Relaxed crystal structures

TlLu(SO4)2 (R-3), relaxed in r2SCAN+rVV10:
{"group": "R-3", "cell": {"a": 5.112, "c": 22.751}, "sites": [["Lu", "3a", 0, 0, 0], ["Tl", "3b", 0, 0, 0.5], ["S", "6c", 0, 0, 0.2539], ["O", "6c", 0, 0, 0.1903], ["O", "18f", 0.3809, 0.076, 0.0563]]}

NaTlRe2O8 (P-3m1), relaxed in r2SCAN+rVV10:
{"group": "P-3m1", "cell": {"a": 5.946, "c": 7.352}, "sites": [["Na", "1a", 0, 0, 0], ["Tl", "1b", 0, 0, 0.5], ["Re", "2d", "1/3", "2/3", 0.2748], ["O", "2d", "1/3", "2/3", 0.5098], ["O", "6i", 0.1745, 0.8255, 0.1988]]}

LiTlRe2O8 (P-3), relaxed in r2SCAN+rVV10:
{"group": "P-3", "cell": {"a": 5.432, "c": 7.372}, "sites": [["Li", "1a", 0, 0, 0], ["Tl", "1b", 0, 0, 0.5], ["Re", "2d", "2/3", "1/3", 0.2371], ["O", "2d", "2/3", "1/3", 0.4722], ["O", "6g", 0.3373, 0.0677, 0.1647]]}

CsLiRe2O8 (P-3), relaxed in r2SCAN+rVV10:
{"group": "P-3", "cell": {"a": 5.475, "c": 7.945}, "sites": [["Li", "1a", 0, 0, 0], ["Cs", "1b", 0, 0, 0.5], ["Re", "2d", "2/3", "1/3", 0.2174], ["O", "2d", "2/3", "1/3", 0.4354], ["O", "6g", 0.3399, 0.0687, 0.1513]]}

CsTlRe2O8 (R-3), relaxed in r2SCAN+rVV10:
{"group": "R-3", "cell": {"a": 5.946, "c": 22.808}, "sites": [["Tl", "3a", 0, 0, 0], ["Cs", "3b", 0, 0, 0.5], ["Re", "6c", 0, 0, 0.2463], ["O", "6c", 0, 0, 0.1704], ["O", "18f", 0.4286, 0.0317, 0.0625]]}

TlLuW2O8 (P-3m1), relaxed in r2SCAN+rVV10:
{"group": "P-3m1", "cell": {"a": 5.923, "c": 7.358}, "sites": [["Tl", "1a", 0, 0, 0], ["Lu", "1b", 0, 0, 0.5], ["W", "2d", "1/3", "2/3", 0.239], ["O", "2d", "1/3", "2/3", 0.0025], ["O", "6i", 0.1686, 0.8314, 0.3188]]}

NaTlRe2O8 (R-3), relaxed in r2SCAN+rVV10:
{"group": "R-3", "cell": {"a": 5.429, "c": 22.482}, "sites": [["Na", "3a", 0, 0, 0], ["Tl", "3b", 0, 0, 0.5], ["Re", "6c", 0, 0, 0.2512], ["O", "6c", 0, 0, 0.1741], ["O", "18f", 0.3699, 0.0244, 0.0584]]}

CsTlSO4 (P-3m1), relaxed in r2SCAN+rVV10:
{"group": "P-3m1", "cell": {"a": 6.13, "c": 7.94}, "sites": [["Tl", "1a", 0, 0, 0], ["Tl", "1b", 0, 0, 0.5], ["Cs", "2d", "1/3", "2/3", 0.8319], ["S", "2d", "1/3", "2/3", 0.2902], ["O", "2d", "1/3", "2/3", 0.4742], ["O", "6i", 0.2014, 0.7986, 0.2238]]}

TlLu(SO4)2 (P-3), relaxed in r2SCAN+rVV10:
{"group": "P-3", "cell": {"a": 5.072, "c": 8.123}, "sites": [["Lu", "1a", 0, 0, 0], ["Tl", "1b", 0, 0, 0.5], ["S", "2d", "2/3", "1/3", 0.2289], ["O", "2d", "2/3", "1/3", 0.4073], ["O", "6g", 0.3752, 0.0797, 0.1639]]}

TlLu(SO4)2 (C2/m), relaxed in r2SCAN+rVV10:
{"group": "C2/m", "cell": {"a": 8.549, "b": 5.43, "c": 8.227, "beta": 94.85}, "sites": [["Lu", "2a", 0, 0, 0], ["Tl", "2c", 0, 0, 0.5], ["S", "4i", 0.3753, 0, 0.2132], ["O", "4i", 0.2473, 0, 0.0798], ["O", "4i", 0.3186, 0, 0.3742], ["O", "8j", 0.4741, 0.2218, 0.1903]]}
